Relaxed structures from a DFT study of Al(CH3CH(CH2)CH3)3F adsorbed on Al/Ir-terminated IrAl(110)

They can include metastable forms and reference structures, such as a clean host or a free molecule. Learned potentials proposed many of the starting structures, and made any amorphous part.

A slab (Al57C12FH27Ir56), relaxed in rev-vdW-DF2 with the first 56 atoms held:
153
Lattice="14.7277 0 0 -4.9092 12.1497 0 0 0 27.5" pbc="T T F"
Al 3.682 0 6
Al 11.046 0 6
Ir 1.227 0.868 6
Ir 8.591 0.868 6
Al 6.137 1.736 6
Al 13.5 1.736 6
Ir 3.682 2.603 6
Ir 11.046 2.603 6
Al 1.227 3.471 6
Al 8.591 3.471 6
Ir -1.227 4.339 6
Ir 6.137 4.339 6
Al 3.682 5.207 6
Al 11.046 5.207 6
Ir 1.227 6.075 6
Ir 8.591 6.075 6
Al -1.227 6.943 6
Al 6.137 6.943 6
Ir 3.682 7.811 6
Ir 11.046 7.811 6
Al 1.227 8.678 6
Al 8.591 8.678 6
Ir -1.227 9.546 6
Ir 6.137 9.546 6
Al -3.682 10.414 6
Al 3.682 10.414 6
Ir 1.227 11.282 6
Ir 8.591 11.282 6
Al 0 0 8.126
Al 7.364 0 8.126
Ir 4.909 0.868 8.126
Ir 12.273 0.868 8.126
Al 2.455 1.736 8.126
Al 9.819 1.736 8.126
Ir 0 2.603 8.126
Ir 7.364 2.603 8.126
Al 4.909 3.471 8.126
Al 12.273 3.471 8.126
Ir 2.455 4.339 8.126
Ir 9.819 4.339 8.126
Al 0 5.207 8.126
Al 7.364 5.207 8.126
Ir -2.455 6.075 8.126
Ir 4.909 6.075 8.126
Al 2.455 6.943 8.126
Al 9.819 6.943 8.126
Ir 0 7.811 8.126
Ir 7.364 7.811 8.126
Al -2.455 8.678 8.126
Al 4.909 8.678 8.126
Ir 2.455 9.546 8.126
Ir 9.819 9.546 8.126
Al 0 10.414 8.126
Al 7.364 10.414 8.126
Ir -2.455 11.282 8.126
Ir 4.909 11.282 8.126
Ir 1.229 0.867 10.192
Ir 8.592 0.872 10.198
Ir 3.686 2.594 10.202
Ir 11.047 2.603 10.194
Ir -1.225 4.335 10.193
Ir 6.138 4.339 10.194
Ir 1.228 6.074 10.191
Ir 8.589 6.076 10.193
Ir 3.675 7.819 10.2
Ir 11.043 7.807 10.193
Ir -1.224 9.549 10.204
Ir 6.135 9.551 10.192
Ir 1.225 11.28 10.221
Ir 8.592 11.283 10.193
Al 11.051 0.004 10.262
Al 6.14 1.734 10.272
Al 13.5 1.733 10.267
Al 1.223 3.468 10.263
Al 8.598 3.477 10.263
Al 3.682 5.207 10.263
Al 11.044 5.204 10.263
Al -1.236 6.938 10.255
Al 6.139 6.947 10.264
Al 1.221 8.687 10.278
Al 8.59 8.681 10.263
Al -3.686 10.408 10.257
Al 3.682 10.419 10.277
Al -1.221 12.14 10.288
Ir 4.924 0.873 12.313
Ir 12.273 0.869 12.274
Ir -0.007 2.598 12.273
Ir 7.382 2.628 12.269
Ir 2.445 4.328 12.264
Ir 9.825 4.346 12.274
Ir 4.909 6.089 12.265
Ir 12.262 6.061 12.265
Ir -0.022 7.79 12.252
Ir 7.373 7.819 12.269
Ir 2.452 9.548 12.309
Ir 9.812 9.541 12.269
Ir -2.481 11.264 12.263
Ir 4.936 11.298 12.272
Al 4.913 3.498 12.445
Al 7.389 0.008 12.46
Al 2.435 1.72 12.466
Al 9.836 1.751 12.515
Al 12.268 3.466 12.522
Al -0.015 5.193 12.505
Al 7.377 5.229 12.505
Al 2.443 6.92 12.452
Al 9.819 6.942 12.522
Al -2.479 8.658 12.479
Al 4.935 8.692 12.467
Al 7.377 10.42 12.521
Al 9.803 12.142 12.514
Al -0.022 10.405 12.76
H 2.603 9.359 14.432
H 4.991 1.16 14.461
F -0.115 10.304 14.565
H 6.969 2.583 14.966
H 4.683 3.623 15.013
H 4.733 8.158 15.064
H -1.397 8.118 15.157
H 2.59 6.955 15.281
H 4.837 9.924 15.379
H 3.254 2.651 15.465
H -2.633 10.425 15.48
H 7.247 0.939 15.597
C 5.141 1.536 15.56
H 1.055 7.811 15.601
C 2.816 9.116 15.555
C 6.627 1.84 15.713
C 4.321 2.818 15.683
H -2.905 7.343 15.702
C 4.332 8.99 15.675
C 2.128 7.786 15.845
C -1.954 7.78 16.05
H 10.664 9.581 16.107
H 2.868 11.173 16.173
Al 0.293 10.672 16.339
C -3.086 10.003 16.395
C 2.264 10.272 16.384
H 3.547 0.437 16.505
C 4.654 0.448 16.501
H -1.362 6.973 16.512
H 6.823 2.258 16.715
H 4.397 3.204 16.713
H 4.606 8.776 16.722
H 2.225 7.54 16.916
C -2.181 8.938 17.023
H -3.268 10.837 17.092
H 2.468 10.033 17.45
H 4.951 0.735 17.532
C -0.843 9.523 17.518
H -2.73 8.521 17.892
H -0.225 8.699 17.923
H -1.05 10.177 18.39

A slab (Al57C12FH27Ir56), relaxed in rev-vdW-DF2 with the first 56 atoms held:
153
Lattice="14.7277 0 0 -4.9092 12.1497 0 0 0 27.5" pbc="T T F"
Al 3.682 0 6
Al 11.046 0 6
Ir 1.227 0.868 6
Ir 8.591 0.868 6
Al 6.137 1.736 6
Al 13.5 1.736 6
Ir 3.682 2.603 6
Ir 11.046 2.603 6
Al 1.227 3.471 6
Al 8.591 3.471 6
Ir -1.227 4.339 6
Ir 6.137 4.339 6
Al 3.682 5.207 6
Al 11.046 5.207 6
Ir 1.227 6.075 6
Ir 8.591 6.075 6
Al -1.227 6.943 6
Al 6.137 6.943 6
Ir 3.682 7.811 6
Ir 11.046 7.811 6
Al 1.227 8.678 6
Al 8.591 8.678 6
Ir -1.227 9.546 6
Ir 6.137 9.546 6
Al -3.682 10.414 6
Al 3.682 10.414 6
Ir 1.227 11.282 6
Ir 8.591 11.282 6
Al 0 0 8.126
Al 7.364 0 8.126
Ir 4.909 0.868 8.126
Ir 12.273 0.868 8.126
Al 2.455 1.736 8.126
Al 9.819 1.736 8.126
Ir 0 2.603 8.126
Ir 7.364 2.603 8.126
Al 4.909 3.471 8.126
Al 12.273 3.471 8.126
Ir 2.455 4.339 8.126
Ir 9.819 4.339 8.126
Al 0 5.207 8.126
Al 7.364 5.207 8.126
Ir -2.455 6.075 8.126
Ir 4.909 6.075 8.126
Al 2.455 6.943 8.126
Al 9.819 6.943 8.126
Ir 0 7.811 8.126
Ir 7.364 7.811 8.126
Al -2.455 8.678 8.126
Al 4.909 8.678 8.126
Ir 2.455 9.546 8.126
Ir 9.819 9.546 8.126
Al 0 10.414 8.126
Al 7.364 10.414 8.126
Ir -2.455 11.282 8.126
Ir 4.909 11.282 8.126
Ir 1.227 0.871 10.191
Ir 8.59 0.869 10.193
Ir 3.683 2.6 10.195
Ir 11.042 2.599 10.192
Ir -1.228 4.346 10.205
Ir 6.133 4.343 10.193
Ir 1.2 6.104 10.212
Ir 8.592 6.077 10.192
Ir 3.681 7.821 10.199
Ir 11.053 7.806 10.198
Ir -1.209 9.515 10.206
Ir 6.139 9.545 10.194
Ir 1.231 11.278 10.199
Ir 8.595 11.276 10.194
Al 6.137 1.74 10.268
Al 13.496 1.733 10.262
Al 1.22 3.482 10.266
Al 8.584 3.472 10.261
Al 3.676 5.21 10.26
Al 11.042 5.201 10.259
Al -1.222 6.93 10.317
Al 6.14 6.945 10.264
Al 1.231 8.677 10.294
Al 8.593 8.677 10.268
Al -3.681 10.414 10.263
Al 3.693 10.422 10.265
Al -1.23 12.148 10.265
Al 6.14 12.148 10.262
Ir 4.913 0.873 12.274
Ir 12.27 0.854 12.271
Ir -0.01 2.599 12.262
Ir 7.364 2.616 12.275
Ir 2.444 4.346 12.257
Ir 9.801 4.327 12.262
Ir 12.243 6.046 12.286
Ir 4.917 6.08 12.265
Ir 7.364 7.81 12.273
Ir 9.817 9.548 12.276
Ir 2.486 9.568 12.279
Ir -2.463 11.278 12.264
Ir 4.926 11.295 12.272
Al 2.467 6.933 12.427
Ir 0.023 7.822 12.438
Al -2.467 8.677 12.447
Al -0.012 10.433 12.423
Al 7.383 0.033 12.488
Al 14.722 0.001 12.508
Al 2.451 1.734 12.487
Al 9.819 1.736 12.512
Al 12.26 3.439 12.468
Al 4.907 3.478 12.497
Al 7.361 5.211 12.511
Al 9.796 6.94 12.488
Al 4.935 8.687 12.499
Al 7.368 10.409 12.518
Al -0.008 5.183 12.749
C -0.029 8.013 14.63
H 2.227 9.596 14.615
F -0.079 5.073 14.693
H -0.257 10.174 14.723
H 11.737 5.468 14.798
H -1.028 7.609 14.889
H 0.791 7.341 14.97
H 2.656 5.668 15.078
H 11.098 3.136 15.447
C 0.178 9.364 15.352
H 9.408 4.997 15.499
C 1.654 9.668 15.57
H 12.813 3.435 15.798
H 4.182 5.207 15.833
H 1.55 3.515 15.926
C 11.545 5.231 15.875
C 3.228 5.724 16.022
H 9.886 6.651 15.962
H 1.809 10.684 15.963
C 11.785 3.734 16.066
C 10.083 5.582 16.147
Al -0.321 5.966 16.203
H 3.455 6.784 16.223
H 2.107 8.947 16.272
H -1.676 9.31 16.513
H 3.071 3.037 16.702
C -2.214 6.068 16.727
H -2.534 7.125 16.717
C -0.595 9.442 16.674
C 2.143 3.61 16.851
H 11.616 3.45 17.119
C 2.447 5.079 17.164
H 9.821 5.367 17.196
H -0.442 10.422 17.152
H -0.254 8.673 17.388
C 1.167 5.871 17.491
H 1.58 3.133 17.669
H -2.294 5.754 17.787
H 1.439 6.903 17.784
H 3.094 5.099 18.063
H 0.691 5.44 18.394

A slab (Al57C12FH27Ir56), relaxed in rev-vdW-DF2 with the first 56 atoms held:
153
Lattice="14.7277 0 0 -4.9092 12.1497 0 0 0 27.5" pbc="T T F"
Al 3.682 0 6
Al 11.046 0 6
Ir 1.227 0.868 6
Ir 8.591 0.868 6
Al 6.137 1.736 6
Al 13.5 1.736 6
Ir 3.682 2.603 6
Ir 11.046 2.603 6
Al 1.227 3.471 6
Al 8.591 3.471 6
Ir -1.227 4.339 6
Ir 6.137 4.339 6
Al 3.682 5.207 6
Al 11.046 5.207 6
Ir 1.227 6.075 6
Ir 8.591 6.075 6
Al -1.227 6.943 6
Al 6.137 6.943 6
Ir 3.682 7.811 6
Ir 11.046 7.811 6
Al 1.227 8.678 6
Al 8.591 8.678 6
Ir -1.227 9.546 6
Ir 6.137 9.546 6
Al -3.682 10.414 6
Al 3.682 10.414 6
Ir 1.227 11.282 6
Ir 8.591 11.282 6
Al 0 0 8.126
Al 7.364 0 8.126
Ir 4.909 0.868 8.126
Ir 12.273 0.868 8.126
Al 2.455 1.736 8.126
Al 9.819 1.736 8.126
Ir 0 2.603 8.126
Ir 7.364 2.603 8.126
Al 4.909 3.471 8.126
Al 12.273 3.471 8.126
Ir 2.455 4.339 8.126
Ir 9.819 4.339 8.126
Al 0 5.207 8.126
Al 7.364 5.207 8.126
Ir -2.455 6.075 8.126
Ir 4.909 6.075 8.126
Al 2.455 6.943 8.126
Al 9.819 6.943 8.126
Ir 0 7.811 8.126
Ir 7.364 7.811 8.126
Al -2.455 8.678 8.126
Al 4.909 8.678 8.126
Ir 2.455 9.546 8.126
Ir 9.819 9.546 8.126
Al 0 10.414 8.126
Al 7.364 10.414 8.126
Ir -2.455 11.282 8.126
Ir 4.909 11.282 8.126
Ir 1.227 0.87 10.194
Ir 8.591 0.871 10.199
Ir 3.681 2.602 10.191
Ir 11.021 2.633 10.209
Ir -1.233 4.348 10.2
Ir 6.146 4.337 10.208
Ir 8.604 6.045 10.22
Ir 1.227 6.075 10.191
Ir 3.68 7.812 10.186
Ir 11.055 7.805 10.2
Ir -1.227 9.548 10.193
Ir 6.135 9.546 10.196
Ir 1.228 11.28 10.191
Ir 8.595 11.277 10.192
Al 11.044 0.001 10.261
Al 6.132 1.732 10.258
Al 13.499 1.734 10.263
Al 1.227 3.471 10.263
Al 8.592 3.478 10.318
Al 3.676 5.2 10.251
Al 11.043 5.208 10.299
Al -1.217 6.95 10.268
Al 6.141 6.937 10.265
Al 1.23 8.68 10.262
Al 8.593 8.677 10.264
Al -3.678 10.419 10.267
Al 3.68 10.414 10.27
Al -1.231 12.148 10.263
Ir 4.873 6.073 12.245
Ir 4.901 0.853 12.265
Ir 12.274 0.854 12.258
Ir 0.007 2.607 12.268
Ir 7.337 2.578 12.279
Ir 2.454 4.335 12.269
Ir -2.424 6.094 12.288
Ir 0.019 7.826 12.272
Ir 7.369 7.799 12.269
Ir 2.447 9.536 12.275
Ir 9.829 9.558 12.274
Ir -2.451 11.292 12.276
Ir 4.912 11.277 12.277
Al 12.289 3.446 12.431
Al 9.819 6.97 12.408
Al 0.006 0.007 12.508
Al 2.456 1.738 12.517
Al 9.823 1.725 12.466
Al 4.877 3.453 12.47
Ir 9.869 4.342 12.459
Al 0.034 5.214 12.482
Al 2.446 6.938 12.518
Al -2.433 8.709 12.495
Al 4.895 8.674 12.471
Al 0 10.416 12.522
Al 7.371 10.414 12.48
Al 2.444 12.117 12.487
Al 7.317 5.194 12.646
H 12.405 5.728 14.487
F 6.995 5.152 14.564
C 9.806 4.591 14.665
H 7.3 7.981 14.702
H 12.381 3.056 14.85
H 9.377 5.614 14.76
H 7.405 2.353 14.923
H 9.081 3.802 14.94
C 11.94 5.726 15.51
H 6.902 10.307 15.53
H 11.43 6.693 15.633
H 6.848 0.859 15.686
H 11.011 2.36 15.735
C 11.712 3.21 15.715
H 5.287 3.628 15.698
C 10.986 4.549 15.658
H 5.072 8.607 15.682
H 8.611 9.825 15.703
C 7.207 8.159 15.811
C 7.396 1.794 15.885
H 5.421 6.882 15.902
H 8.438 1.532 16.136
Al 7.869 5.29 16.093
C 7.587 9.618 16.054
H -1.953 5.673 16.226
C 5.749 7.897 16.186
H 9.211 7.48 16.3
H 4.695 2.093 16.36
C 8.168 7.19 16.527
C 5.294 2.986 16.595
H 12.352 3.154 16.609
H 10.518 4.676 16.663
C 6.724 2.607 16.991
H 7.541 9.856 17.131
H 5.601 8.014 17.273
H 4.786 3.534 17.404
C 7.555 3.843 17.388
H 8.062 7.326 17.622
H 8.541 3.516 17.771
H 6.656 1.948 17.878
H 7.072 4.342 18.251

A slab (Al57C12FH27Ir56), relaxed in rev-vdW-DF2 with the first 56 atoms held:
153
Lattice="14.7277 0 0 -4.9092 12.1497 0 0 0 27.5" pbc="T T F"
Al 3.682 0 6
Al 11.046 0 6
Ir 1.227 0.868 6
Ir 8.591 0.868 6
Al 6.137 1.736 6
Al 13.5 1.736 6
Ir 3.682 2.603 6
Ir 11.046 2.603 6
Al 1.227 3.471 6
Al 8.591 3.471 6
Ir -1.227 4.339 6
Ir 6.137 4.339 6
Al 3.682 5.207 6
Al 11.046 5.207 6
Ir 1.227 6.075 6
Ir 8.591 6.075 6
Al -1.227 6.943 6
Al 6.137 6.943 6
Ir 3.682 7.811 6
Ir 11.046 7.811 6
Al 1.227 8.678 6
Al 8.591 8.678 6
Ir -1.227 9.546 6
Ir 6.137 9.546 6
Al -3.682 10.414 6
Al 3.682 10.414 6
Ir 1.227 11.282 6
Ir 8.591 11.282 6
Al 0 0 8.126
Al 7.364 0 8.126
Ir 4.909 0.868 8.126
Ir 12.273 0.868 8.126
Al 2.455 1.736 8.126
Al 9.819 1.736 8.126
Ir 0 2.603 8.126
Ir 7.364 2.603 8.126
Al 4.909 3.471 8.126
Al 12.273 3.471 8.126
Ir 2.455 4.339 8.126
Ir 9.819 4.339 8.126
Al 0 5.207 8.126
Al 7.364 5.207 8.126
Ir -2.455 6.075 8.126
Ir 4.909 6.075 8.126
Al 2.455 6.943 8.126
Al 9.819 6.943 8.126
Ir 0 7.811 8.126
Ir 7.364 7.811 8.126
Al -2.455 8.678 8.126
Al 4.909 8.678 8.126
Ir 2.455 9.546 8.126
Ir 9.819 9.546 8.126
Al 0 10.414 8.126
Al 7.364 10.414 8.126
Ir -2.455 11.282 8.126
Ir 4.909 11.282 8.126
Ir 1.228 0.865 10.194
Ir 8.59 0.869 10.188
Ir 3.678 2.606 10.199
Ir 11.042 2.61 10.193
Ir -1.228 4.34 10.195
Ir 6.117 4.369 10.204
Ir 1.229 6.065 10.201
Ir 8.588 6.076 10.193
Ir 3.706 7.785 10.216
Ir 11.046 7.808 10.194
Ir -1.225 9.542 10.194
Ir 6.135 9.541 10.206
Ir 1.226 11.284 10.196
Ir 8.595 11.284 10.193
Al 11.054 0.006 10.257
Al 6.138 1.739 10.265
Al 13.498 1.737 10.263
Al 1.217 3.462 10.266
Al 8.59 3.474 10.263
Al 3.678 5.207 10.293
Al 11.045 5.209 10.269
Al -1.229 6.94 10.266
Al 6.136 6.952 10.309
Al 1.229 8.674 10.263
Al 8.599 8.685 10.257
Al -3.679 10.411 10.266
Al 3.686 10.406 10.265
Al -1.229 12.145 10.269
Ir 4.923 11.307 12.249
Ir 4.908 0.863 12.275
Ir 12.277 0.88 12.272
Ir -0.017 2.588 12.274
Ir 7.374 2.61 12.265
Ir 2.426 4.316 12.28
Ir 9.821 4.339 12.275
Ir -2.454 6.074 12.274
Ir -0.01 7.806 12.274
Ir 7.409 7.836 12.268
Ir 2.452 9.541 12.264
Ir 9.829 9.55 12.273
Ir -2.46 11.269 12.275
Al 4.924 3.452 12.427
Ir 4.899 6.057 12.427
Al 2.438 6.946 12.43
Al 7.37 0.008 12.475
Al 2.436 1.702 12.486
Al 9.828 1.744 12.51
Al 12.27 3.474 12.518
Al -0.024 5.197 12.503
Al 7.38 5.213 12.452
Al 9.84 6.947 12.511
Al -2.457 8.672 12.52
Al -0.01 10.408 12.491
Al 7.387 10.442 12.485
Al 9.812 12.144 12.522
Al 4.926 8.7 12.644
F 5.029 8.895 14.537
H 2.786 4.233 14.612
C 4.935 5.965 14.624
H 5.313 3.837 14.81
H 2.368 9.535 14.794
H 5.887 6.457 14.897
H 4.054 6.584 14.917
C 4.798 4.632 15.391
C 3.339 4.231 15.582
H 0.281 10.583 15.676
H 6.478 10.623 15.71
H 0.215 8.804 15.76
H 8.093 9.889 15.81
C 2.232 9.622 15.905
H 2.469 11.794 15.876
H 3.245 3.22 16.005
Al 4.763 8.141 16.107
H 3.998 10.92 16.066
H 2.819 4.939 16.249
C 0.726 9.695 16.157
H 2.277 7.479 16.271
C 2.929 10.909 16.345
C 7.317 10.415 16.393
H 6.577 4.946 16.629
H 7.211 7.659 16.64
C 2.859 8.374 16.561
C 5.515 4.681 16.746
H 7.732 11.385 16.705
C 6.398 8.171 17.19
H 0.514 9.757 17.238
H 5.459 3.705 17.251
H 5.048 5.423 17.417
H 2.861 11.036 17.439
C 6.898 9.576 17.605
H 2.748 8.448 17.661
H 6.227 7.564 18.098
H 8.916 8.948 18.111
H 6.076 10.108 18.122
C 8.065 9.458 18.591
H 8.41 10.45 18.923
H 7.782 8.877 19.481
